Relaxed point defects in Fe4Ni5Pt3 (Cmm2)

Each is one defect in a periodic cell, named by the atoms that it adds and removes. Nearby atoms may have rearranged, and its site needn't be the most stable one. Unless it was free, the lattice is the bulk crystal's, which may come from another functional.

One Fe vacancy (Fe23Ni30Pt18, net moment 97.6 μB), relaxed in r2SCAN:
71
Lattice="-5.3161 0 -7.9812 5.3161 0 -7.9812 7.9741 -10.5034 0" pbc="T T T"
Fe 5.325 -7.012 -15.95
Fe 2.649 -3.491 -15.95
Pt 6.665 -8.798 -14.592
Pt 3.987 -5.252 -14.562
Pt 1.309 -1.706 -14.592
Ni 5.349 -7.03 -13.179
Ni 2.625 -3.473 -13.179
Ni 0 0 -13.14
Fe 3.988 -8.756 -11.896
Fe 6.643 -8.753 -11.9
Fe 9.304 -8.754 -11.898
Fe 1.326 -5.255 -11.917
Fe 3.987 -5.252 -11.928
Fe 6.648 -5.248 -11.917
Fe 1.331 -1.75 -11.9
Fe -1.33 -1.75 -11.898
Fe 3.986 -1.748 -11.896
Ni 2.658 -6.99 -10.581
Pt 5.312 -6.995 -10.572
Ni 7.975 -7.004 -10.57
Ni -0.001 -3.499 -10.57
Pt 2.662 -3.508 -10.572
Ni 5.316 -3.513 -10.581
Ni -2.677 0 -10.563
Pt 0 0 -10.563
Ni 2.677 0 -10.563
Ni 3.971 -8.732 -9.252
Ni 4.003 -1.771 -9.252
Ni 6.634 -8.759 -9.246
Ni 9.314 -8.76 -9.244
Ni 3.987 -5.252 -9.242
Ni 6.646 -5.259 -9.239
Ni 1.328 -5.245 -9.239
Ni -1.34 -1.743 -9.244
Ni 1.34 -1.744 -9.246
Fe 2.656 -7.001 -8.017
Fe 5.307 -7.02 -7.976
Fe 7.976 -7.02 -8.016
Fe -0.002 -3.484 -8.016
Fe 2.667 -3.483 -7.976
Fe 5.318 -3.503 -8.017
Fe -2.749 0.001 -8.048
Fe 0 0 -7.992
Fe 2.749 -0.001 -8.048
Pt 3.966 -8.798 -6.612
Pt 6.64 -8.789 -6.585
Pt 9.309 -8.789 -6.585
Pt 3.987 -5.252 -6.577
Pt 6.643 -5.267 -6.578
Pt 1.331 -5.236 -6.578
Pt -1.335 -1.714 -6.585
Pt 1.335 -1.715 -6.585
Pt 4.008 -1.706 -6.612
Ni 5.282 -7.035 -5.19
Ni 2.692 -3.468 -5.19
Ni 2.657 -7.015 -5.134
Ni 7.977 -7.023 -5.139
Ni -0.003 -3.481 -5.139
Ni 5.318 -3.488 -5.134
Ni -2.68 0 -5.111
Ni 0 0 -5.115
Ni 2.68 0 -5.111
Fe 6.645 -8.756 -3.913
Fe 3.987 -5.252 -3.925
Fe 1.329 -1.748 -3.913
Pt 5.321 -6.998 -2.583
Pt 2.653 -3.506 -2.583
Pt 0 0 -2.524
Ni 6.661 -8.734 -1.267
Ni 3.987 -5.252 -1.256
Ni 1.313 -1.769 -1.267
